Relaxed structures from a DFT study of the basal 90° Shockley partial in SiC (P63mc)

They can include metastable forms and reference structures, such as a clean host or a free molecule. Learned potentials proposed many of the starting structures, and made any amorphous part.

A clean dipole's atoms and cell (224 C and 224 Si atoms), relaxed in r2SCAN:
448
Lattice="19.5527 -20.1928 -1.5565 17.7566 20.1928 1.5522 0 0 6.1553" pbc="T T T"
Si 8.975 -2.386 -0.185
C 8.89 -5.504 -0.063
C 17.58 -17.965 -0.014
Si 19.371 -17.342 -0.009
C 19.456 -15.449 -0.01
Si 15.94 -14.795 -0.011
Si 21.244 -14.823 -0.011
C 15.971 -12.905 -0.011
C 21.284 -12.921 -0.013
Si 14.206 -12.275 -0.012
Si 19.513 -12.288 -0.012
Si 24.853 -12.309 -0.02
C 14.205 -10.401 -0.013
C 19.521 -10.395 -0.011
C 24.866 -10.398 -0.014
Si 12.429 -9.79 -0.014
Si 17.743 -9.765 -0.011
Si 23.084 -9.755 -0.012
Si 28.433 -9.76 -0.016
C 12.412 -7.916 -0.019
C 17.721 -7.872 -0.01
C 23.076 -7.844 -0.01
C 28.443 -7.831 -0.009
Si 8.883 -7.353 -0.035
Si 14.171 -7.283 -0.012
Si 19.49 -7.241 -0.009
Si 24.858 -7.198 -0.009
Si 30.235 -7.205 -0.017
C 14.13 -5.406 -0.009
C 19.437 -5.351 -0.008
C 24.83 -5.286 -0.003
C 30.261 -5.288 -0.021
Si 10.645 -4.887 -0.019
Si 5.409 -4.813 -0.021
Si 15.875 -4.748 -0.007
Si 21.202 -4.706 -0.009
Si 32.082 -4.689 -0.011
Si 26.619 -4.618 0.031
C 10.653 -3.056 -0.009
C 5.491 -2.926 -0.019
C 15.774 -2.857 0
C 21.086 -2.811 -0.011
C 32.164 -2.783 -0.016
Si 13.989 -2.254 0.003
Si 3.791 -2.238 0.011
Si 19.266 -2.198 -0.006
Si 24.642 -2.116 0.012
Si 30.376 -2.107 -0.029
C 13.785 -0.366 0.027
C 19.056 -0.312 -0.003
C 36.012 -0.303 -0.006
C 26.564 -2.684 0.092
C 4.056 -0.345 0.071
Si 5.933 0.243 0.122
Si 11.991 0.229 0.07
Si 27.17 0.537 0.371
Si 9.406 0.204 1.201
C 8.072 -3.028 1.362
Si 25.079 0.534 1.404
C 8.968 2.096 1.413
C 20.232 -17.98 1.533
C 22.12 -15.466 1.529
C 16.807 -15.432 1.527
Si 23.92 -14.851 1.521
Si 18.585 -14.808 1.527
C 13.326 -12.882 1.528
C 18.624 -12.912 1.527
C 23.954 -12.939 1.521
Si 16.857 -12.281 1.527
Si 22.179 -12.295 1.525
C 11.549 -10.411 1.526
C 16.86 -10.398 1.527
C 22.191 -10.394 1.527
C 27.54 -10.408 1.522
Si 9.773 -9.808 1.523
Si 15.085 -9.776 1.527
Si 20.409 -9.762 1.528
Si 25.761 -9.754 1.525
C 9.765 -7.943 1.511
C 15.063 -7.893 1.525
C 20.392 -7.862 1.529
C 25.762 -7.831 1.529
Si 11.53 -7.325 1.526
Si 16.824 -7.256 1.529
Si 22.168 -7.225 1.529
Si 27.549 -7.187 1.534
C 6.257 -5.456 1.516
C 11.509 -5.464 1.529
C 16.773 -5.371 1.531
C 22.119 -5.33 1.531
C 27.557 -5.268 1.547
Si 8.03 -4.877 1.457
Si 13.242 -4.787 1.529
Si 18.527 -4.726 1.532
Si 23.892 -4.676 1.534
Si 29.385 -4.656 1.533
C 2.89 -2.871 1.541
C 13.168 -2.896 1.541
C 18.413 -2.833 1.534
C 23.776 -2.781 1.536
C 29.455 -2.759 1.533
Si 6.373 -2.358 1.526
Si 11.396 -2.311 1.526
Si 16.61 -2.216 1.541
Si 21.938 -2.175 1.533
Si 33.118 -2.173 1.527
C 21.692 -0.293 1.53
C 33.362 -0.281 1.501
Si 19.893 0.328 1.54
Si 35.163 0.336 1.524
Si 29.927 0.395 1.524
C 14.382 2.178 1.55
C 19.725 2.221 1.542
Si 5.183 2.797 1.544
Si 10.753 2.758 1.515
Si 16.154 2.822 1.545
Si 21.469 2.865 1.54
Si 31.858 2.894 1.544
C 5.249 4.698 1.535
C 10.688 4.66 1.53
C 16.068 4.713 1.542
C 21.396 4.749 1.545
C 31.921 4.78 1.543
Si 7.057 5.308 1.508
Si 12.47 5.316 1.539
Si 17.838 5.355 1.542
Si 28.426 5.458 1.548
C 7.078 7.23 1.526
C 12.444 7.227 1.54
C 17.798 7.251 1.543
C 23.119 7.283 1.547
C 28.426 7.322 1.543
Si 10.655 7.855 1.537
Si 16.013 7.87 1.543
Si 21.342 7.887 1.544
Si 26.651 7.915 1.548
C 10.658 9.773 1.541
C 16.007 9.765 1.544
C 21.329 9.765 1.542
C 26.644 9.776 1.538
Si 14.23 10.402 1.544
Si 19.558 10.396 1.543
Si 24.868 10.383 1.54
C 14.252 12.309 1.547
C 19.572 12.287 1.544
C 24.866 12.25 1.535
Si 16.041 12.93 1.546
Si 21.348 12.899 1.542
C 16.097 14.824 1.549
C 21.39 14.781 1.543
Si 17.893 15.45 1.549
Si 27.662 -2.093 1.608
C 11.156 -0.421 1.592
C 1.346 -0.317 1.551
C 16.392 -0.331 1.558
Si 3.153 0.303 1.567
Si 14.57 0.285 1.582
C 3.354 2.194 1.551
C 30.083 2.288 1.558
C 24.911 2.386 1.552
Si 26.663 2.991 1.602
C 26.665 4.847 1.574
Si 23.147 5.404 1.551
C 18.006 17.346 1.555
Si 16.257 17.994 1.552
C 28.156 -0.239 1.737
C 6.746 -0.523 1.758
C 8.278 -0.527 2.471
Si 8.809 -2.358 2.905
Si 8.883 -7.34 3.045
C 8.879 -5.48 3.02
Si 10.618 -4.832 3.049
Si 24.683 -2.119 3.044
C 24.41 -0.237 3.001
C 30.82 -0.249 3.015
Si 22.554 0.36 3.049
Si 7.942 2.719 2.971
C 7.955 4.642 3.026
C 17.575 -17.964 3.066
Si 19.367 -17.341 3.069
C 19.453 -15.448 3.067
Si 15.95 -14.782 3.067
Si 21.242 -14.822 3.066
C 15.977 -12.897 3.067
C 21.283 -12.92 3.064
Si 14.209 -12.277 3.068
Si 19.511 -12.288 3.066
Si 24.855 -12.311 3.058
C 14.207 -10.404 3.067
C 19.52 -10.396 3.067
C 24.867 -10.399 3.063
Si 12.432 -9.795 3.064
Si 17.742 -9.767 3.067
Si 23.085 -9.756 3.066
Si 28.433 -9.76 3.064
C 12.418 -7.926 3.059
C 17.72 -7.874 3.068
C 23.077 -7.845 3.068
C 28.442 -7.83 3.074
Si 14.173 -7.284 3.063
Si 19.489 -7.241 3.068
Si 24.859 -7.199 3.068
Si 30.235 -7.205 3.076
C 14.133 -5.406 3.064
C 19.435 -5.352 3.071
C 24.832 -5.289 3.069
C 30.263 -5.289 3.084
Si 5.41 -4.818 3.065
Si 15.874 -4.746 3.07
Si 21.199 -4.708 3.07
Si 32.089 -4.697 3.074
Si 26.622 -4.62 3.076
C 5.497 -2.94 3.073
C 10.576 -2.937 3.056
C 15.771 -2.853 3.078
C 21.08 -2.816 3.071
C 32.184 -2.802 3.079
C 26.572 -2.688 3.079
Si 3.786 -2.248 3.08
Si 13.98 -2.248 3.085
Si 19.263 -2.199 3.074
Si 30.414 -2.111 3.07
C 13.7 -0.366 3.14
C 3.974 -0.35 3.11
C 19.046 -0.315 3.073
C 36.002 -0.302 3.075
Si 5.767 0.24 3.146
Si 0.505 0.321 3.093
Si 17.247 0.311 3.085
Si 32.564 0.361 3.052
C 6.069 2.131 3.067
C 11.662 2.12 3.086
C 17.07 2.204 3.082
C 22.354 2.247 3.081
C 32.711 2.255 3.077
C 27.527 2.377 3.149
Si 2.488 2.831 3.092
Si 13.453 2.783 3.089
Si 18.825 2.843 3.079
Si 24.071 2.929 3.101
Si 34.486 2.871 3.076
Si 29.277 2.999 3.093
C 13.377 4.681 3.08
C 18.741 4.73 3.08
C 24.03 4.801 3.101
C 29.3 4.851 3.083
Si 9.759 5.28 3.064
Si 15.157 5.335 3.082
Si 20.5 5.374 3.082
Si 25.783 5.445 3.107
Si 31.071 5.436 3.082
C 9.758 7.209 3.075
C 15.122 7.239 3.082
C 20.463 7.262 3.082
C 25.77 7.311 3.091
Si 7.978 7.864 3.069
Si 13.333 7.861 3.081
Si 18.683 7.878 3.082
Si 23.994 7.903 3.086
Si 29.311 7.919 3.082
C 13.332 9.767 3.083
C 18.672 9.765 3.082
C 23.984 9.77 3.08
Si 11.554 10.42 3.081
Si 16.899 10.399 3.082
Si 22.211 10.39 3.081
C 11.569 12.344 3.085
C 16.919 12.297 3.084
C 22.217 12.27 3.08
Si 18.7 12.918 3.084
Si 23.991 12.868 3.073
Si 13.367 12.951 3.084
C 18.754 14.808 3.087
C 13.413 14.852 3.085
Si 20.54 15.427 3.085
Si 15.223 15.467 3.087
C 15.329 17.366 3.089
Si 18.912 17.979 3.095
Si 11.821 0.22 3.187
Si 27.876 0.564 3.444
Si 8.34 0.214 4.293
C 8.058 -3.007 4.496
Si 29.97 0.54 4.473
C 8.796 2.082 4.502
C 20.231 -17.978 4.607
Si 22.038 -17.359 4.61
C 22.12 -15.464 4.603
C 16.805 -15.434 4.606
Si 18.584 -14.809 4.607
Si 23.92 -14.849 4.596
C 13.323 -12.889 4.607
C 18.623 -12.913 4.606
C 23.954 -12.938 4.597
Si 16.857 -12.281 4.607
Si 22.179 -12.295 4.602
C 11.55 -10.41 4.603
C 16.86 -10.397 4.606
C 22.191 -10.394 4.604
C 27.539 -10.409 4.599
Si 9.774 -9.809 4.598
Si 15.085 -9.774 4.605
Si 20.409 -9.761 4.605
Si 25.761 -9.753 4.603
C 9.766 -7.945 4.584
C 15.062 -7.891 4.604
C 20.393 -7.86 4.607
C 25.761 -7.829 4.608
Si 11.529 -7.323 4.589
Si 16.824 -7.256 4.606
Si 22.17 -7.222 4.607
Si 27.545 -7.178 4.613
C 6.258 -5.462 4.597
C 11.508 -5.458 4.582
C 16.772 -5.371 4.609
C 22.126 -5.325 4.608
C 27.535 -5.244 4.625
Si 8.021 -4.868 4.556
Si 13.248 -4.798 4.603
Si 18.526 -4.726 4.61
Si 23.904 -4.669 4.607
Si 29.34 -4.604 4.609
C 2.892 -2.865 4.621
C 13.182 -2.918 4.613
C 18.411 -2.833 4.613
C 23.81 -2.766 4.599
C 29.338 -2.63 4.605
Si 11.415 -2.364 4.626
Si 6.377 -2.299 4.609
Si 16.611 -2.217 4.617
Si 21.95 -2.173 4.603
Si 33.129 -2.174 4.609
C 1.361 -0.317 4.641
C 16.405 -0.331 4.624
C 21.693 -0.293 4.58
C 33.362 -0.282 4.607
Si 14.596 0.287 4.64
Si 19.892 0.328 4.602
Si 35.16 0.337 4.617
Si 25.119 0.387 4.6
C 3.368 2.189 4.634
C 14.398 2.18 4.623
C 19.72 2.22 4.616
C 24.958 2.285 4.633
C 30.141 2.391 4.622
Si 10.684 2.685 4.598
Si 5.203 2.782 4.627
Si 16.162 2.825 4.621
Si 21.462 2.865 4.617
Si 31.892 2.937 4.618
C 10.655 4.62 4.61
C 5.256 4.688 4.615
C 16.072 4.714 4.619
C 21.393 4.751 4.621
C 26.663 4.833 4.649
C 31.941 4.809 4.619
Si 7.064 5.295 4.588
Si 12.453 5.296 4.616
Si 17.841 5.357 4.62
Si 23.14 5.416 4.627
Si 28.426 5.447 4.631
C 7.081 7.223 4.604
C 12.436 7.216 4.618
C 17.8 7.252 4.62
C 23.115 7.29 4.624
C 28.426 7.316 4.623
Si 10.653 7.855 4.614
Si 16.014 7.871 4.62
Si 21.339 7.89 4.622
Si 26.652 7.914 4.626
C 10.658 9.773 4.618
C 16.008 9.766 4.621
C 21.328 9.767 4.62
C 26.644 9.774 4.616
Si 14.23 10.405 4.621
Si 19.557 10.396 4.621
Si 24.869 10.384 4.617
C 14.252 12.312 4.623
C 19.572 12.286 4.622
C 24.867 12.255 4.612
Si 16.041 12.931 4.623
Si 21.347 12.898 4.62
C 16.096 14.825 4.625
C 21.389 14.779 4.621
Si 17.893 15.451 4.626
C 18.005 17.349 4.632
Si 16.254 17.995 4.63
Si 27.38 -2.064 4.674
C 6.595 -0.403 4.688
Si 3.181 0.298 4.667
Si 26.669 2.973 4.676
C 11.025 -0.534 4.836
C 26.894 -0.233 4.799
C 9.483 -0.555 5.512
C 24.233 -0.261 6.104
C 30.643 -0.216 6.079
Si 22.489 0.35 6.129
Si 32.497 0.371 6.125
C 11.689 2.121 6.142
Si 7.953 2.723 6.09
C 7.958 4.646 6.125
Si 9.76 5.283 6.144
Si 7.978 7.864 6.146
Si 0.5 0.323 6.167
Si 17.241 0.311 6.166
C 6.1 2.141 6.183
C 17.068 2.204 6.162
C 22.345 2.246 6.152
C 32.699 2.257 6.155
C 27.515 2.354 6.227
Si 13.466 2.795 6.153
Si 18.825 2.841 6.159
Si 24.065 2.934 6.155
Si 29.268 2.947 6.176
Si 34.482 2.868 6.158
C 13.382 4.688 6.155
C 18.741 4.729 6.159
C 24.028 4.803 6.159
C 29.294 4.82 6.169
Si 15.16 5.339 6.156
Si 20.501 5.373 6.161
Si 25.782 5.442 6.181
Si 31.064 5.425 6.16
C 9.759 7.211 6.152
C 15.124 7.24 6.158
C 20.463 7.262 6.161
C 25.769 7.309 6.167
Si 13.335 7.86 6.156
Si 18.683 7.878 6.16
Si 23.994 7.903 6.163
Si 29.311 7.92 6.16
C 13.334 9.765 6.158
C 18.672 9.765 6.16
C 23.984 9.77 6.157
Si 11.556 10.415 6.158
Si 16.899 10.399 6.16
Si 22.211 10.39 6.158
C 11.575 12.332 6.163
C 16.919 12.298 6.162
C 22.217 12.27 6.158
Si 13.37 12.949 6.164
Si 18.7 12.919 6.161
Si 23.992 12.865 6.153
C 13.418 14.848 6.167
C 18.754 14.809 6.164
Si 20.54 15.43 6.163
Si 15.226 15.466 6.166
C 15.336 17.364 6.169
Si 18.914 17.98 6.175

A clean dipole's atoms and cell (224 C and 224 Si atoms), relaxed in r2SCAN:
448
Lattice="19.5304 -20.1947 -1.4829 17.7455 20.1947 1.5497 0 0 6.1553" pbc="T T T"
C 7.011 -2.98 -0.084
Si 5.333 -2.254 -0.104
C 19.103 -17.97 -0.037
Si 20.901 -17.346 -0.037
C 20.984 -15.452 -0.012
C 15.689 -15.425 -0.016
Si 17.463 -14.802 -0.01
Si 22.776 -14.827 -0.005
C 17.499 -12.909 0.013
C 22.815 -12.922 0.022
Si 15.736 -12.277 0.014
Si 21.042 -12.287 0.021
Si 26.389 -12.314 0.046
C 10.428 -10.416 0.024
C 15.736 -10.397 0.033
C 21.052 -10.391 0.04
Si 13.963 -9.78 0.034
Si 19.272 -9.761 0.041
Si 24.619 -9.748 0.05
C 8.648 -7.952 0.006
Si 10.42 -7.357 0.038
C 31.813 -5.317 0.027
Si 6.934 -4.853 -0.033
Si 28.179 -4.575 0.036
C 33.736 -2.812 -0.009
C 28.169 -2.602 0.001
Si 31.968 -2.15 -0.024
C 26.399 -10.396 0.052
C 13.941 -7.901 0.052
C 19.25 -7.864 0.061
C 24.615 -7.831 0.066
C 29.973 -7.825 0.052
Si 15.696 -7.259 0.061
Si 21.022 -7.231 0.067
Si 26.399 -7.177 0.067
C 10.412 -5.508 0.062
C 15.644 -5.376 0.087
C 20.968 -5.339 0.089
C 26.383 -5.256 0.081
Si 12.139 -4.82 0.086
Si 17.392 -4.728 0.092
Si 22.737 -4.693 0.096
C 12.084 -2.934 0.134
C 17.277 -2.836 0.117
C 22.62 -2.8 0.127
Si 15.481 -2.219 0.126
Si 20.792 -2.188 0.121
Si 26.225 -2.076 0.133
C 20.575 -0.304 0.14
Si 18.769 0.322 0.131
Si 10.32 -2.408 0.157
C 15.255 -0.334 0.154
Si 13.427 0.278 0.199
Si 24.046 0.369 0.197
C 25.841 -0.22 0.302
C 9.897 -0.574 0.453
C 8.309 -0.559 1.1
C 29.621 -0.195 1.302
C 4.437 -2.876 1.447
Si 7.89 -2.392 1.442
Si 2.713 -2.214 1.449
C 2.932 -0.319 1.41
Si 4.759 0.292 1.363
Si 31.412 0.385 1.424
C 4.938 2.183 1.428
Si 6.778 2.767 1.438
Si 18.245 -17.333 1.505
C 23.657 -15.472 1.53
C 18.328 -15.442 1.526
Si 14.833 -14.777 1.527
Si 20.11 -14.813 1.531
C 14.857 -12.895 1.549
Si 7.767 -7.351 1.538
C 7.779 -5.495 1.521
C 30.999 -2.759 1.529
Si 34.67 -2.186 1.523
Si 29.209 -2.051 1.5
C 34.88 -0.292 1.487
Si 36.684 0.333 1.498
C 31.586 2.274 1.497
Si 33.36 2.881 1.51
Si 28.166 3.02 1.525
C 6.82 4.676 1.494
C 28.179 4.868 1.541
Si 29.948 5.45 1.538
Si 10.429 10.439 1.544
C 15.8 12.309 1.53
C 21.099 12.283 1.534
Si 17.584 12.931 1.527
Si 22.871 12.886 1.535
Si 12.242 12.975 1.528
C 17.644 14.824 1.505
C 22.908 14.763 1.511
Si 14.099 15.485 1.502
Si 19.435 15.451 1.5
C 19.555 17.349 1.468
Si 17.811 17.995 1.468
C 20.151 -12.914 1.555
C 25.488 -12.945 1.577
Si 13.091 -12.273 1.551
Si 18.383 -12.283 1.555
Si 23.712 -12.295 1.567
C 13.088 -10.406 1.568
C 18.388 -10.395 1.576
C 23.725 -10.39 1.584
Si 11.313 -9.807 1.566
Si 16.613 -9.765 1.577
Si 21.942 -9.755 1.584
Si 27.291 -9.747 1.595
C 11.302 -7.946 1.577
C 16.588 -7.876 1.597
C 21.928 -7.851 1.603
C 27.296 -7.818 1.602
Si 13.054 -7.299 1.593
Si 18.352 -7.243 1.604
Si 23.706 -7.21 1.608
Si 29.079 -7.17 1.59
C 13.019 -5.425 1.621
C 18.294 -5.356 1.627
C 23.665 -5.311 1.629
C 29.092 -5.236 1.577
Si 9.542 -4.918 1.602
Si 14.752 -4.753 1.63
Si 20.053 -4.714 1.633
Si 30.924 -4.66 1.563
Si 25.445 -4.646 1.632
C 10.51 2.085 1.649
C 21.249 2.229 1.647
C 26.43 2.389 1.639
Si 12.304 2.769 1.648
Si 17.701 2.837 1.641
Si 22.986 2.876 1.646
C 12.237 4.672 1.605
C 17.614 4.726 1.612
C 22.921 4.76 1.611
Si 8.627 5.287 1.561
Si 14.02 5.331 1.604
Si 19.379 5.364 1.608
Si 24.663 5.43 1.596
C 8.636 7.219 1.555
C 13.992 7.239 1.579
C 19.339 7.257 1.584
C 24.643 7.3 1.578
C 29.954 7.319 1.559
Si 12.204 7.864 1.57
Si 17.558 7.879 1.579
Si 22.869 7.894 1.58
Si 28.18 7.921 1.563
C 12.206 9.778 1.551
C 17.55 9.77 1.557
C 22.856 9.766 1.563
Si 15.776 10.407 1.551
Si 21.089 10.396 1.556
Si 26.397 10.379 1.566
C 9.557 -3.088 1.667
C 14.651 -2.86 1.663
C 19.933 -2.821 1.657
C 25.351 -2.746 1.669
Si 12.867 -2.261 1.683
Si 18.125 -2.202 1.657
Si 23.486 -2.157 1.67
C 17.919 -0.317 1.671
C 23.218 -0.279 1.722
Si 16.106 0.308 1.684
Si 21.418 0.338 1.683
C 15.938 2.201 1.651
C 12.577 -0.378 1.765
Si 10.705 0.185 1.893
Si 26.623 0.544 1.883
Si 7.492 0.206 2.747
Si 28.833 0.548 2.806
C 5.62 -0.36 2.874
C 19.103 -17.97 3.041
Si 20.901 -17.346 3.041
Si 6.934 -4.853 3.045
C 7.011 -2.98 2.993
Si 5.333 -2.254 2.973
C 32.237 -0.263 2.976
Si 2.073 0.32 2.957
Si 34.036 0.349 3.02
C 7.685 2.105 2.967
C 2.241 2.212 2.98
C 34.206 2.239 3.047
C 29.008 2.394 3.042
Si 4.056 2.826 2.975
Si 30.767 2.943 3.044
Si 5.93 5.332 3.034
C 14.976 14.841 3.044
C 20.289 14.807 3.044
Si 22.07 15.422 3.041
Si 16.778 15.465 3.04
C 16.896 17.363 3.013
C 20.984 -15.452 3.066
C 15.689 -15.425 3.062
Si 17.463 -14.802 3.068
Si 22.776 -14.827 3.073
C 17.499 -12.909 3.09
C 22.815 -12.922 3.1
Si 15.736 -12.277 3.092
Si 21.042 -12.287 3.098
Si 26.389 -12.314 3.124
C 10.428 -10.416 3.102
C 15.736 -10.397 3.111
C 21.052 -10.391 3.118
C 26.399 -10.396 3.13
Si 13.963 -9.78 3.111
Si 19.272 -9.761 3.119
Si 24.619 -9.748 3.127
C 8.648 -7.952 3.083
C 13.941 -7.901 3.13
C 19.25 -7.864 3.139
C 24.615 -7.831 3.143
C 29.973 -7.825 3.13
Si 10.42 -7.357 3.116
Si 15.696 -7.259 3.139
Si 21.022 -7.231 3.145
Si 26.399 -7.177 3.145
C 10.412 -5.508 3.14
C 31.813 -5.317 3.105
Si 28.179 -4.575 3.114
C 33.736 -2.812 3.069
C 28.169 -2.602 3.079
Si 31.968 -2.15 3.054
Si 9.544 2.692 3.139
C 9.528 4.626 3.119
C 14.935 4.71 3.15
C 25.545 4.831 3.136
C 30.812 4.816 3.072
Si 11.32 5.296 3.134
Si 16.709 5.353 3.146
Si 22.03 5.381 3.146
Si 27.3 5.466 3.091
C 11.31 7.22 3.111
C 16.671 7.251 3.121
C 21.995 7.267 3.122
C 27.295 7.326 3.1
Si 9.531 7.866 3.095
Si 14.884 7.872 3.115
Si 20.219 7.883 3.119
Si 25.519 7.912 3.113
C 9.537 9.789 3.083
C 14.882 9.772 3.093
C 20.207 9.767 3.099
C 25.511 9.772 3.106
Si 13.105 10.416 3.087
Si 18.438 10.403 3.092
Si 23.737 10.385 3.099
C 13.126 12.329 3.07
C 18.457 12.299 3.07
C 23.739 12.258 3.079
Si 14.92 12.944 3.065
Si 20.234 12.918 3.068
C 15.644 -5.376 3.164
C 20.968 -5.339 3.167
C 26.383 -5.256 3.159
Si 12.139 -4.819 3.163
Si 17.392 -4.728 3.17
Si 22.737 -4.693 3.174
C 12.084 -2.934 3.211
C 17.277 -2.836 3.194
C 22.62 -2.8 3.204
Si 10.32 -2.408 3.235
Si 15.481 -2.219 3.204
Si 20.792 -2.188 3.199
Si 26.225 -2.076 3.211
C 15.255 -0.334 3.232
C 20.575 -0.304 3.218
Si 18.769 0.322 3.208
C 13.245 2.17 3.2
C 18.605 2.214 3.184
C 23.866 2.259 3.192
Si 15.019 2.818 3.185
Si 20.356 2.851 3.181
Si 25.569 2.97 3.176
C 20.275 4.737 3.152
Si 13.427 0.278 3.277
Si 24.046 0.369 3.274
C 25.841 -0.22 3.379
C 9.897 -0.574 3.531
C 8.309 -0.559 4.178
C 29.621 -0.195 4.38
Si 4.759 0.292 4.441
C 4.437 -2.876 4.524
Si 7.89 -2.392 4.519
Si 2.713 -2.214 4.527
C 2.932 -0.319 4.487
Si 31.411 0.385 4.501
C 4.938 2.183 4.506
Si 6.778 2.767 4.515
C 19.555 17.349 4.546
Si 17.811 17.995 4.546
C 18.007 19.891 4.519
Si 18.245 -17.333 4.582
C 23.657 -15.472 4.608
C 18.328 -15.442 4.603
Si 14.833 -14.777 4.605
Si 20.11 -14.813 4.608
C 14.857 -12.895 4.627
C 20.151 -12.914 4.632
Si 13.091 -12.273 4.629
Si 18.383 -12.283 4.633
Si 23.712 -12.295 4.645
C 13.088 -10.406 4.646
Si 11.313 -9.807 4.644
Si 7.767 -7.351 4.616
C 7.779 -5.495 4.599
Si 30.924 -4.66 4.641
C 30.999 -2.759 4.606
Si 34.67 -2.186 4.601
Si 29.209 -2.051 4.577
C 34.88 -0.292 4.564
Si 36.684 0.333 4.576
C 31.586 2.274 4.575
Si 33.36 2.881 4.588
Si 28.166 3.02 4.603
C 6.82 4.676 4.572
C 28.179 4.868 4.618
Si 8.627 5.287 4.639
Si 29.948 5.45 4.616
C 8.636 7.219 4.633
C 29.954 7.319 4.637
Si 12.204 7.864 4.648
Si 28.18 7.921 4.64
C 12.206 9.778 4.628
C 17.55 9.77 4.635
C 22.856 9.766 4.64
Si 10.429 10.439 4.622
Si 15.776 10.407 4.629
Si 21.089 10.396 4.634
Si 26.397 10.379 4.644
C 15.8 12.309 4.608
C 21.099 12.283 4.611
Si 17.584 12.931 4.605
Si 22.871 12.886 4.613
Si 12.242 12.975 4.606
C 17.644 14.824 4.582
C 22.908 14.763 4.588
Si 14.099 15.485 4.58
Si 19.435 15.451 4.577
C 25.488 -12.945 4.655
C 18.388 -10.395 4.653
C 23.725 -10.39 4.662
Si 16.613 -9.765 4.654
Si 21.942 -9.755 4.661
Si 27.291 -9.747 4.672
C 11.302 -7.946 4.655
C 16.588 -7.876 4.675
C 21.928 -7.851 4.68
C 27.296 -7.818 4.68
Si 13.054 -7.299 4.671
Si 18.352 -7.243 4.681
Si 23.706 -7.21 4.685
Si 29.079 -7.17 4.668
C 13.019 -5.425 4.698
C 18.294 -5.356 4.704
C 23.665 -5.311 4.706
C 29.092 -5.236 4.655
Si 9.542 -4.918 4.68
Si 14.752 -4.753 4.708
Si 20.053 -4.714 4.71
Si 25.445 -4.646 4.709
C 9.557 -3.087 4.745
C 14.651 -2.86 4.741
C 19.933 -2.821 4.735
C 25.351 -2.746 4.747
Si 18.125 -2.202 4.735
Si 23.486 -2.157 4.748
C 17.919 -0.317 4.749
C 10.51 2.085 4.727
C 15.938 2.201 4.729
C 21.248 2.229 4.725
C 26.43 2.389 4.717
Si 12.304 2.769 4.726
Si 17.701 2.837 4.719
Si 22.986 2.876 4.724
C 12.237 4.672 4.683
C 17.614 4.726 4.69
C 22.921 4.76 4.689
Si 14.02 5.331 4.682
Si 19.379 5.364 4.686
Si 24.663 5.43 4.674
C 13.992 7.239 4.657
C 19.339 7.257 4.661
C 24.643 7.3 4.656
Si 17.558 7.879 4.657
Si 22.869 7.894 4.657
Si 12.867 -2.261 4.76
C 12.577 -0.378 4.843
C 23.218 -0.279 4.8
Si 16.106 0.308 4.761
Si 21.418 0.338 4.761
Si 10.705 0.185 4.97
Si 26.623 0.544 4.961
Si 7.492 0.206 5.825
Si 28.832 0.548 5.883
C 5.62 -0.36 5.952
Si 2.073 0.32 6.035
C 7.685 2.105 6.045
C 32.237 -0.263 6.054
Si 34.036 0.349 6.098
C 2.241 2.212 6.058
C 34.206 2.239 6.124
C 29.008 2.394 6.12
Si 4.056 2.826 6.053
Si 30.767 2.943 6.121
C 30.812 4.816 6.149
Si 5.93 5.332 6.112
C 13.126 12.329 6.147
C 18.457 12.299 6.147
Si 14.92 12.944 6.143
Si 20.234 12.918 6.146
C 14.976 14.841 6.122
C 20.289 14.807 6.122
Si 22.07 15.422 6.118
Si 16.778 15.465 6.117
C 16.896 17.363 6.091
Si 9.545 2.692 6.217
C 9.528 4.626 6.196
C 14.935 4.71 6.227
C 20.275 4.737 6.229
C 25.545 4.831 6.214
Si 11.32 5.296 6.211
Si 16.709 5.353 6.223
Si 22.03 5.381 6.224
Si 27.3 5.466 6.168
C 11.31 7.22 6.189
C 16.671 7.251 6.199
C 21.995 7.267 6.2
C 27.295 7.326 6.178
Si 9.531 7.866 6.173
Si 14.884 7.872 6.193
Si 20.219 7.883 6.197
Si 25.519 7.912 6.19
C 9.537 9.789 6.161
C 14.882 9.772 6.171
C 20.207 9.767 6.176
C 25.511 9.772 6.184
Si 13.105 10.416 6.165
Si 18.438 10.403 6.17
Si 23.737 10.385 6.176
C 23.739 12.258 6.157
C 13.245 2.17 6.278
C 18.605 2.214 6.262
C 23.866 2.259 6.269
Si 15.019 2.818 6.263
Si 20.356 2.851 6.259
Si 25.569 2.97 6.253
C 18.007 19.891 7.597
